Relaxed structures from a DFT study of SiIN(CH3)2 adsorbed on Si-terminated tetragonal WSi2(112)

They can include metastable forms and reference structures, such as a clean host or a free molecule. Learned potentials proposed many of the starting structures, and made any amorphous part.

A slab (C2H6INSi61W24), relaxed in rev-vdW-DF2 with the first 48 atoms held:
95
Lattice="12.8777 0 0 -3.2607 9.6582 0 0 0 25" pbc="T T F"
Si 3.079 3.092 6
Si 9.518 3.092 6
Si -0.154 6.311 6
Si 6.285 6.311 6
Si 3.051 9.531 6
Si 9.49 9.531 6
Si 5.51 2.3 6.67
Si 11.949 2.3 6.67
Si 2.276 5.519 6.67
Si 8.715 5.519 6.67
Si -0.957 8.739 6.67
Si 5.482 8.739 6.67
W 1.479 1.485 7.322
W 7.918 1.485 7.322
W 4.685 4.705 7.322
W 11.124 4.705 7.322
W 1.451 7.924 7.322
W 7.89 7.924 7.322
Si 3.887 0.671 7.973
Si 10.326 0.671 7.973
Si 0.654 3.89 7.973
Si 7.093 3.89 7.973
Si 3.86 7.109 7.973
Si 10.299 7.109 7.973
Si 3.085 3.098 8.643
Si 9.524 3.098 8.643
Si -0.148 6.317 8.643
Si 6.29 6.317 8.643
Si 3.057 9.537 8.643
Si 9.496 9.537 8.643
W 5.493 2.283 9.294
W 11.932 2.283 9.294
W 2.26 5.503 9.294
W 8.699 5.503 9.294
W -0.973 8.722 9.294
W 5.465 8.722 9.294
Si 1.462 1.468 9.946
Si 7.901 1.468 9.946
Si 4.668 4.688 9.946
Si 11.107 4.688 9.946
Si 1.435 7.907 9.946
Si 7.874 7.907 9.946
Si 3.893 0.676 10.616
Si 10.332 0.676 10.616
Si 0.66 3.896 10.616
Si 7.099 3.896 10.616
Si 3.866 7.115 10.616
Si 10.304 7.115 10.616
W 3.075 3.082 11.267
W 9.524 3.073 11.338
W -0.159 6.31 11.275
W 6.278 6.318 11.264
W 3.047 9.531 11.274
W 9.492 9.531 11.292
Si 5.505 2.289 11.882
Si 11.924 2.314 11.891
Si 2.271 5.522 11.878
Si 8.718 5.516 11.894
Si -0.958 8.726 11.891
Si 5.455 8.732 11.871
Si 1.512 1.459 12.655
Si 4.636 4.671 12.743
Si 7.859 7.908 12.71
Si 7.895 1.491 12.764
Si 11.133 4.69 12.78
Si 1.434 7.896 12.759
W 3.92 0.707 13.193
W 10.38 0.663 13.237
W 0.705 3.92 13.177
W 7.085 3.944 13.165
W 3.877 7.125 13.17
W 10.334 7.141 13.182
Si 3.054 3.069 13.888
Si -0.147 6.269 13.89
Si 6.239 6.296 13.869
Si 3.052 9.55 13.883
Si 9.5 9.45 13.895
Si 9.4 3.342 13.963
Si -0.457 2.091 14.407
Si 5.473 2.462 14.407
Si 2.383 5.516 14.404
Si 8.569 5.812 14.443
Si -0.755 8.647 14.412
Si 5.465 8.75 14.361
Si 10.005 1.682 15.439
N 11.641 2.166 16.218
H 11.335 4.266 16.167
H 12.09 0.134 16.67
C -1.161 3.504 16.859
C 12.212 1.13 17.119
H -0.112 3.733 17.103
H 0.406 1.328 17.272
I 8.442 1.308 17.365
H 11.11 3.501 17.777
H 11.686 1.152 18.085

A slab (C2H6INSi61W24), relaxed in rev-vdW-DF2 with the first 48 atoms held:
95
Lattice="12.8777 0 0 -3.2607 9.6582 0 0 0 25" pbc="T T F"
Si 3.079 3.092 6
Si 9.518 3.092 6
Si -0.154 6.311 6
Si 6.285 6.311 6
Si 3.051 9.531 6
Si 9.49 9.531 6
Si 5.51 2.3 6.67
Si 11.949 2.3 6.67
Si 2.276 5.519 6.67
Si 8.715 5.519 6.67
Si -0.957 8.739 6.67
Si 5.482 8.739 6.67
W 1.479 1.485 7.322
W 7.918 1.485 7.322
W 4.685 4.705 7.322
W 11.124 4.705 7.322
W 1.451 7.924 7.322
W 7.89 7.924 7.322
Si 3.887 0.671 7.973
Si 10.326 0.671 7.973
Si 0.654 3.89 7.973
Si 7.093 3.89 7.973
Si 3.86 7.109 7.973
Si 10.299 7.109 7.973
Si 3.085 3.098 8.643
Si 9.524 3.098 8.643
Si -0.148 6.317 8.643
Si 6.29 6.317 8.643
Si 3.057 9.537 8.643
Si 9.496 9.537 8.643
W 5.493 2.283 9.294
W 11.932 2.283 9.294
W 2.26 5.503 9.294
W 8.699 5.503 9.294
W -0.973 8.722 9.294
W 5.465 8.722 9.294
Si 1.462 1.468 9.946
Si 7.901 1.468 9.946
Si 4.668 4.688 9.946
Si 11.107 4.688 9.946
Si 1.435 7.907 9.946
Si 7.874 7.907 9.946
Si 3.893 0.676 10.616
Si 10.332 0.676 10.616
Si 0.66 3.896 10.616
Si 7.099 3.896 10.616
Si 3.866 7.115 10.616
Si 10.304 7.115 10.616
W 3.069 3.087 11.293
W 9.514 3.103 11.3
W -0.157 6.287 11.288
W 6.276 6.314 11.283
W 3.041 9.527 11.281
W 9.506 9.533 11.317
Si 5.495 2.305 11.888
Si 11.957 2.277 11.869
Si 2.26 5.519 11.913
Si 8.706 5.523 11.895
Si -0.954 8.715 11.889
Si 5.472 8.733 11.875
Si 1.514 1.438 12.562
Si 7.874 1.442 12.705
Si 4.679 4.707 12.713
Si 11.079 4.737 12.68
Si 7.852 7.911 12.74
Si 1.441 7.873 12.751
W 3.921 0.703 13.171
W 10.345 0.703 13.169
W 0.696 3.852 13.234
W 7.097 3.943 13.183
W 3.891 7.163 13.183
W 10.342 7.156 13.204
Si 3.142 3.061 13.892
Si 9.316 3.061 13.912
Si -0.125 6.216 13.916
Si 6.242 6.317 13.906
Si 3.033 9.502 13.906
Si 9.453 9.538 13.94
Si 5.723 2.221 14.418
Si 11.53 2.758 14.352
Si 8.608 5.792 14.419
Si -0.62 8.553 14.381
Si 5.534 8.824 14.379
Si 2.594 5.408 14.456
Si 0.907 1.934 15.034
N -0.769 2.417 16.095
H 11.335 0.452 16.297
H -0.065 4.408 16.346
C 11.443 1.368 16.893
C -0.627 3.65 16.91
I 2.319 1.559 17.141
H 10.439 1.707 17.197
H 11.251 4.047 17.152
H 12.049 1.161 17.789
H -0.085 3.414 17.838

A slab (C2H6INSi61W24), relaxed in rev-vdW-DF2 with the first 48 atoms held:
95
Lattice="12.8777 0 0 -3.2607 9.6582 0 0 0 25" pbc="T T F"
Si 3.079 3.092 6
Si 9.518 3.092 6
Si -0.154 6.311 6
Si 6.285 6.311 6
Si 3.051 9.531 6
Si 9.49 9.531 6
Si 5.51 2.3 6.67
Si 11.949 2.3 6.67
Si 2.276 5.519 6.67
Si 8.715 5.519 6.67
Si -0.957 8.739 6.67
Si 5.482 8.739 6.67
W 1.479 1.485 7.322
W 7.918 1.485 7.322
W 4.685 4.705 7.322
W 11.124 4.705 7.322
W 1.451 7.924 7.322
W 7.89 7.924 7.322
Si 3.887 0.671 7.973
Si 10.326 0.671 7.973
Si 0.654 3.89 7.973
Si 7.093 3.89 7.973
Si 3.86 7.109 7.973
Si 10.299 7.109 7.973
Si 3.085 3.098 8.643
Si 9.524 3.098 8.643
Si -0.148 6.317 8.643
Si 6.29 6.317 8.643
Si 3.057 9.537 8.643
Si 9.496 9.537 8.643
W 5.493 2.283 9.294
W 11.932 2.283 9.294
W 2.26 5.503 9.294
W 8.699 5.503 9.294
W -0.973 8.722 9.294
W 5.465 8.722 9.294
Si 1.462 1.468 9.946
Si 7.901 1.468 9.946
Si 4.668 4.688 9.946
Si 11.107 4.688 9.946
Si 1.435 7.907 9.946
Si 7.874 7.907 9.946
Si 3.893 0.676 10.616
Si 10.332 0.676 10.616
Si 0.66 3.896 10.616
Si 7.099 3.896 10.616
Si 3.866 7.115 10.616
Si 10.304 7.115 10.616
W 3.079 3.091 11.274
W 9.52 3.098 11.265
W -0.162 6.31 11.265
W 6.283 6.313 11.277
W 3.046 9.512 11.255
W 9.493 9.525 11.264
Si 5.533 2.269 11.874
Si 11.947 2.303 11.876
Si 2.259 5.525 11.869
Si 8.708 5.506 11.879
Si -0.954 8.729 11.873
Si 5.45 8.745 11.945
Si 7.911 7.917 12.639
Si 4.666 4.678 12.743
Si 1.455 1.458 12.753
Si 11.107 4.676 12.762
Si 1.435 7.919 12.774
Si 7.858 1.385 12.911
W 3.917 0.701 13.182
W 10.38 0.706 13.171
W 0.675 3.911 13.172
W 7.126 3.925 13.183
W 3.875 7.135 13.242
W 10.312 7.143 13.183
Si 9.508 3.032 13.869
Si 3.079 3.069 13.884
Si -0.161 6.324 13.874
Si 6.278 6.262 13.873
Si 9.473 9.509 13.877
Si 2.981 9.506 14.063
Si 12.061 2.287 14.386
Si 5.551 2.369 14.369
Si 8.926 5.411 14.388
Si 2.33 5.464 14.352
Si -0.968 8.841 14.377
Si 6.056 8.584 14.572
Si 4.219 7.731 15.641
H 1.378 7.825 16.134
N 3.084 9.085 16.159
H 7.864 0.864 16.51
C 1.799 8.643 16.737
H 1.087 9.484 16.738
C 6.94 0.501 16.979
H 6.228 1.34 17.057
I 4.502 6.196 17.61
H 1.951 8.285 17.77
H 7.164 0.126 17.993

A slab (C2H6INSi61W24), relaxed in rev-vdW-DF2 with the first 48 atoms held:
95
Lattice="12.8777 0 0 -3.2607 9.6582 0 0 0 25" pbc="T T F"
Si 3.079 3.092 6
Si 9.518 3.092 6
Si -0.154 6.311 6
Si 6.285 6.311 6
Si 3.051 9.531 6
Si 9.49 9.531 6
Si 5.51 2.3 6.67
Si 11.949 2.3 6.67
Si 2.276 5.519 6.67
Si 8.715 5.519 6.67
Si -0.957 8.739 6.67
Si 5.482 8.739 6.67
W 1.479 1.485 7.322
W 7.918 1.485 7.322
W 4.685 4.705 7.322
W 11.124 4.705 7.322
W 1.451 7.924 7.322
W 7.89 7.924 7.322
Si 3.887 0.671 7.973
Si 10.326 0.671 7.973
Si 0.654 3.89 7.973
Si 7.093 3.89 7.973
Si 3.86 7.109 7.973
Si 10.299 7.109 7.973
Si 3.085 3.098 8.643
Si 9.524 3.098 8.643
Si -0.148 6.317 8.643
Si 6.29 6.317 8.643
Si 3.057 9.537 8.643
Si 9.496 9.537 8.643
W 5.493 2.283 9.294
W 11.932 2.283 9.294
W 2.26 5.503 9.294
W 8.699 5.503 9.294
W -0.973 8.722 9.294
W 5.465 8.722 9.294
Si 1.462 1.468 9.946
Si 7.901 1.468 9.946
Si 4.668 4.688 9.946
Si 11.107 4.688 9.946
Si 1.435 7.907 9.946
Si 7.874 7.907 9.946
Si 3.893 0.676 10.616
Si 10.332 0.676 10.616
Si 0.66 3.896 10.616
Si 7.099 3.896 10.616
Si 3.866 7.115 10.616
Si 10.304 7.115 10.616
W 3.075 3.085 11.273
W 9.517 3.086 11.265
W -0.158 6.306 11.272
W 6.281 6.317 11.28
W 3.053 9.525 11.275
W 9.489 9.529 11.282
Si 5.509 2.295 11.882
Si 11.928 2.306 11.886
Si 2.265 5.513 11.875
Si 8.709 5.521 11.883
Si -0.965 8.732 11.883
Si 5.485 8.743 11.92
Si 1.497 1.455 12.706
Si 7.907 1.439 12.77
Si 4.669 4.664 12.76
Si 11.118 4.668 12.759
Si 1.432 7.885 12.757
Si 7.865 7.903 12.77
W 3.919 0.704 13.186
W 10.375 0.727 13.236
W 0.697 3.936 13.183
W 7.123 3.921 13.18
W 3.866 7.129 13.165
W 10.328 7.141 13.18
Si 3.096 3.042 13.891
Si 9.518 3.053 13.859
Si 6.304 6.239 13.884
Si -0.152 6.256 13.889
Si 9.491 9.432 13.923
Si 3.057 9.48 13.888
Si -0.518 2.109 14.35
Si 5.743 2.2 14.394
Si 2.516 5.414 14.376
Si 8.975 5.391 14.396
Si -0.698 8.611 14.387
Si 5.593 8.461 14.505
Si 9.916 0.397 15.731
H 10.34 3.026 16.626
N 8.942 1.435 16.718
H 4.199 9.645 17.122
I 8.504 9.059 17.203
C 9.547 2.637 17.285
H 8.782 3.426 17.398
C 7.896 0.886 17.577
H 7.095 1.634 17.705
H 9.999 2.442 18.277
H 8.284 0.621 18.581

A slab (C2H6INSi61W24), relaxed in rev-vdW-DF2 with the first 48 atoms held:
95
Lattice="12.8777 0 0 -3.2607 9.6582 0 0 0 25" pbc="T T F"
Si 3.079 3.092 6
Si 9.518 3.092 6
Si -0.154 6.311 6
Si 6.285 6.311 6
Si 3.051 9.531 6
Si 9.49 9.531 6
Si 5.51 2.3 6.67
Si 11.949 2.3 6.67
Si 2.276 5.519 6.67
Si 8.715 5.519 6.67
Si -0.957 8.739 6.67
Si 5.482 8.739 6.67
W 1.479 1.485 7.322
W 7.918 1.485 7.322
W 4.685 4.705 7.322
W 11.124 4.705 7.322
W 1.451 7.924 7.322
W 7.89 7.924 7.322
Si 3.887 0.671 7.973
Si 10.326 0.671 7.973
Si 0.654 3.89 7.973
Si 7.093 3.89 7.973
Si 3.86 7.109 7.973
Si 10.299 7.109 7.973
Si 3.085 3.098 8.643
Si 9.524 3.098 8.643
Si -0.148 6.317 8.643
Si 6.29 6.317 8.643
Si 3.057 9.537 8.643
Si 9.496 9.537 8.643
W 5.493 2.283 9.294
W 11.932 2.283 9.294
W 2.26 5.503 9.294
W 8.699 5.503 9.294
W -0.973 8.722 9.294
W 5.465 8.722 9.294
Si 1.462 1.468 9.946
Si 7.901 1.468 9.946
Si 4.668 4.688 9.946
Si 11.107 4.688 9.946
Si 1.435 7.907 9.946
Si 7.874 7.907 9.946
Si 3.893 0.676 10.616
Si 10.332 0.676 10.616
Si 0.66 3.896 10.616
Si 7.099 3.896 10.616
Si 3.866 7.115 10.616
Si 10.304 7.115 10.616
W 3.078 3.086 11.262
W 9.512 3.1 11.273
W -0.156 6.31 11.267
W 6.282 6.308 11.284
W 3.039 9.526 11.31
W 9.498 9.528 11.276
Si 5.503 2.298 11.883
Si 11.954 2.302 11.874
Si 2.267 5.509 11.883
Si 8.712 5.516 11.884
Si -0.97 8.725 11.9
Si 5.484 8.73 11.874
Si 1.435 7.893 12.536
Si 1.447 1.468 12.738
Si 7.927 1.498 12.727
Si 4.659 4.677 12.758
Si 11.082 4.68 12.751
Si 7.859 7.906 12.765
W 3.934 0.669 13.196
W 10.351 0.702 13.157
W 0.699 3.928 13.192
W 7.116 3.929 13.194
W 3.855 7.127 13.191
W 10.338 7.131 13.191
Si 3.083 3.024 13.844
Si 9.473 3.094 13.898
Si -0.17 6.281 13.879
Si 6.227 6.327 13.903
Si 9.406 9.539 13.895
Si 3.096 9.555 13.913
Si 5.55 2.371 14.399
Si 11.868 2.498 14.36
Si 8.653 5.708 14.399
Si -1.142 8.983 14.447
Si 5.504 8.869 14.483
Si 2.559 5.354 14.568
Si 1.441 8.003 14.971
H 1.214 3.568 16.336
N 2.599 5.157 16.285
H 4.042 6.669 16.531
C 1.776 4.215 17.023
I 5.641 9.106 16.999
C 3.439 5.983 17.137
H 2.404 3.582 17.676
H 1.048 4.749 17.663
H 4.125 5.351 17.731
H 2.83 6.586 17.836
